Relaxed crystal structures

Mn3O(SeO3)3 (C2/m), relaxed in r2SCAN:
{"group": "C2/m", "cell": {"a": 15.678, "b": 6.677, "c": 9.709, "beta": 119.13}, "sites": [["Mn", "4e", 0.25, 0.25, 0], ["Mn", "4f", 0.25, 0.25, 0.5], ["Mn", "4i", 0.1172, 0, 0.0848], ["Se", "4i", 0.0298, 0, 0.3345], ["Se", "4i", 0.3631, 0, 0.3292], ["Se", "4i", 0.3885, 0, 0.8291], ["O", "4i", 0.0162, 0, 0.1424], ["O", "4i", 0.1937, 0, 0.985], ["O", "4i", 0.2519, 0, 0.3312], ["O", "4i", 0.2838, 0, 0.6509], ["O", "8j", 0.1037, 0.2006, 0.4099], ["O", "8j", 0.1355, 0.3039, 0.081], ["O", "8j", 0.1497, 0.2989, 0.7862]]}

MnTi2O4 (Fd-3m), relaxed in r2SCAN:
{"group": "Fd-3m", "origin": 2, "cell": {"a": 8.551}, "sites": [["Mn", "8a", 0.125, 0.125, 0.125], ["Ti", "16d", 0.5, 0.5, 0.5], ["O", "32e", 0.2604, 0.2604, 0.2604]]}

La2MnNbO6 (P21/c), relaxed in r2SCAN:
{"group": "P2_1/n", "cell": {"a": 5.705, "b": 5.793, "c": 8.036, "beta": 90.12}, "sites": [["La", "4e", 0.9893, 0.0608, 0.2516], ["Mn", "2c", 0, 0.5, 0], ["Nb", "2b", 0.5, 0, 0], ["O", "4e", 0.0984, 0.4789, 0.2558], ["O", "4e", 0.6934, 0.2911, 0.057], ["O", "4e", 0.7043, 0.3119, 0.4538]]}

Mn7Al17O32 (P-43m), relaxed in r2SCAN:
{"group": "P-43m", "cell": {"a": 8.18}, "sites": [["Al", "1a", 0, 0, 0], ["Mn", "3c", 0, 0.5, 0.5], ["Mn", "4e", 0.2515, 0.2515, 0.2515], ["Al", "4e", 0.6264, 0.6264, 0.6264], ["Al", "12i", 0.1231, 0.1231, 0.6251], ["O", "4e", 0.3916, 0.3916, 0.3916], ["O", "12i", 0.8913, 0.8913, 0.391], ["O", "4e", 0.8723, 0.8723, 0.8723], ["O", "12i", 0.3538, 0.3538, 0.862]]}

MnTa3O6 (Immm), relaxed in r2SCAN:
{"group": "Immm", "cell": {"a": 7.096, "b": 10.105, "c": 6.501}, "sites": [["Mn", "4j", 0.5, 0, 0.2434], ["Ta", "8n", 0.2764, 0.2807, 0], ["Ta", "4i", 0, 0, 0.3011], ["O", "16o", 0.1936, 0.1368, 0.2178], ["O", "4g", 0, 0.354, 0], ["O", "4h", 0, 0.3455, 0.5]]}

Sr3La5Mn4Ta4O24 (P1), relaxed in r2SCAN:
{"group": "P1", "cell": {"a": 8.115, "b": 8.099, "c": 8.048, "alpha": 89.66, "beta": 89.66, "gamma": 89.12}, "sites": [["La", "1a", 0.015, 0.023, 0.25], ["La", "1a", 0.515, 0.5219, 0.2514], ["La", "1a", 0.4706, 0.9803, 0.7529], ["La", "1a", 0.9582, 0.4661, 0.7627], ["La", "1a", 0.5257, 0.0148, 0.2506], ["Sr", "1a", 0.018, 0.5091, 0.2561], ["Sr", "1a", 0.9803, 0.9696, 0.7553], ["Sr", "1a", 0.4773, 0.4718, 0.7567], ["Mn", "1a", 0.2465, 0.2478, 0.004], ["Mn", "1a", 0.7478, 0.7451, 0.0038], ["Mn", "1a", 0.2429, 0.7426, 0.506], ["Mn", "1a", 0.7442, 0.2436, 0.5057], ["Ta", "1a", 0.2421, 0.7437, 0.0044], ["Ta", "1a", 0.7452, 0.2447, 0.0029], ["Ta", "1a", 0.2448, 0.2459, 0.5064], ["Ta", "1a", 0.7487, 0.7429, 0.5059], ["O", "1a", 0.2776, 0.1889, 0.2654], ["O", "1a", 0.7693, 0.6907, 0.2664], ["O", "1a", 0.6857, 0.2781, 0.2492], ["O", "1a", 0.1864, 0.7784, 0.2453], ["O", "1a", 0.7086, 0.8028, 0.7434], ["O", "1a", 0.211, 0.3005, 0.7438], ["O", "1a", 0.3028, 0.7253, 0.7674], ["O", "1a", 0.7866, 0.2101, 0.7609], ["O", "1a", 0.4818, 0.7882, 0.0572], ["O", "1a", 0.9864, 0.2773, 0.0515], ["O", "1a", 0.2944, 0.4814, 0.4568], ["O", "1a", 0.7902, 0.9805, 0.4496], ["O", "1a", 0.5031, 0.1913, 0.9612], ["O", "1a", 0.0093, 0.6928, 0.9572], ["O", "1a", 0.7061, 0.507, 0.5518], ["O", "1a", 0.2098, 0.0061, 0.5507], ["O", "1a", 0.507, 0.7875, 0.4603], ["O", "1a", 0.0074, 0.2777, 0.4638], ["O", "1a", 0.2933, 0.5065, 0.05], ["O", "1a", 0.7895, 0.0002, 0.0565], ["O", "1a", 0.4844, 0.1952, 0.5442], ["O", "1a", 0.9834, 0.6983, 0.5539], ["O", "1a", 0.6995, 0.4877, 0.9712], ["O", "1a", 0.2048, 0.9833, 0.969]]}

LaMn3Ti4O12 (Im-3), relaxed in r2SCAN:
{"group": "Im-3", "cell": {"a": 7.563}, "sites": [["La", "2a", 0, 0, 0], ["Mn", "6b", 0, 0.5, 0.5], ["Ti", "8c", 0.25, 0.25, 0.25], ["O", "24g", 0, 0.2961, 0.1881]]}

LaMn3Ti4O12 (Im-3), relaxed in r2SCAN+U:
{"group": "Im-3", "cell": {"a": 7.589}, "sites": [["La", "2a", 0, 0, 0], ["Mn", "6b", 0, 0.5, 0.5], ["Ti", "8c", 0.25, 0.25, 0.25], ["O", "24g", 0, 0.2951, 0.1896]]}

NaMn3Ti2Ta2O12 (P-1), relaxed in r2SCAN:
{"group": "P-1", "cell": {"a": 10.743, "b": 10.745, "c": 10.753, "alpha": 119.92, "beta": 119.95, "gamma": 90.06}, "sites": [["Na", "2i", 0.1241, 0.3721, 0.248], ["Na", "2i", 0.3739, 0.1221, 0.7479], ["Mn", "2i", 0.1058, 0.855, 0.2494], ["Mn", "2i", 0.1372, 0.8636, 0.7506], ["Mn", "2i", 0.1396, 0.39, 0.7796], ["Mn", "2i", 0.3562, 0.608, 0.7503], ["Mn", "2i", 0.3891, 0.6116, 0.2507], ["Mn", "2i", 0.3916, 0.1422, 0.2824], ["Ti", "1a", 0, 0, 0], ["Ti", "1b", 0, 0, 0.5], ["Ti", "1c", 0, 0.5, 0], ["Ti", "1d", 0.5, 0, 0], ["Ti", "1e", 0.5, 0.5, 0], ["Ti", "1f", 0.5, 0, 0.5], ["Ti", "1g", 0, 0.5, 0.5], ["Ti", "1h", 0.5, 0.5, 0.5], ["Ta", "2i", 0.2442, 0.2449, 0.4938], ["Ta", "2i", 0.2496, 0.7566, 0.0069], ["Ta", "2i", 0.2514, 0.2456, 0.0025], ["Ta", "2i", 0.2513, 0.753, 0.5023], ["O", "2i", 0.0686, 0.1286, 0.9487], ["O", "2i", 0.07, 0.3211, 0.4364], ["O", "2i", 0.073, 0.6299, 0.2533], ["O", "2i", 0.1149, 0.6794, 0.0418], ["O", "2i", 0.1199, 0.8717, 0.9396], ["O", "2i", 0.1209, 0.1804, 0.7503], ["O", "2i", 0.1273, 0.5696, 0.7491], ["O", "2i", 0.1317, 0.8845, 0.5651], ["O", "2i", 0.1325, 0.0723, 0.4546], ["O", "2i", 0.1776, 0.6252, 0.552], ["O", "2i", 0.1789, 0.131, 0.2485], ["O", "2i", 0.1814, 0.4323, 0.0558], ["O", "2i", 0.32, 0.8845, 0.452], ["O", "2i", 0.3215, 0.3738, 0.7495], ["O", "2i", 0.3218, 0.071, 0.9395], ["O", "2i", 0.3632, 0.3215, 0.2487], ["O", "2i", 0.3722, 0.8202, 0.9412], ["O", "2i", 0.3761, 0.4326, 0.558], ["O", "2i", 0.3758, 0.629, 0.4484], ["O", "2i", 0.3766, 0.627, 0.0557], ["O", "2i", 0.384, 0.9285, 0.2504], ["O", "2i", 0.4279, 0.3721, 0.0505], ["O", "2i", 0.4301, 0.1812, 0.5517], ["O", "2i", 0.4313, 0.8846, 0.7528]]}

LaMnTi2O6 (P42/nmc), relaxed in r2SCAN:
{"group": "P4_2/nmc", "origin": 2, "cell": {"a": 7.644, "c": 7.802}, "sites": [["La", "4d", 0.25, 0.25, 0.2264], ["Mn", "2a", 0.75, 0.25, 0.75], ["Mn", "2b", 0.75, 0.25, 0.25], ["Ti", "8e", 0, 0, 0], ["O", "8g", 0.25, 0.0542, 0.9693], ["O", "8g", 0.25, 0.5445, 0.5661], ["O", "8f", 0.4476, 0.5524, 0.25]]}

NdMnTi2O6 (P42/nmc), relaxed in r2SCAN:
{"group": "P4_2/nmc", "origin": 2, "cell": {"a": 7.613, "c": 7.739}, "sites": [["Nd", "4d", 0.25, 0.25, 0.2222], ["Mn", "2a", 0.75, 0.25, 0.75], ["Mn", "2b", 0.75, 0.25, 0.25], ["Ti", "8e", 0, 0, 0], ["O", "8g", 0.25, 0.0585, 0.968], ["O", "8g", 0.25, 0.5431, 0.5696], ["O", "8f", 0.4463, 0.5537, 0.25]]}
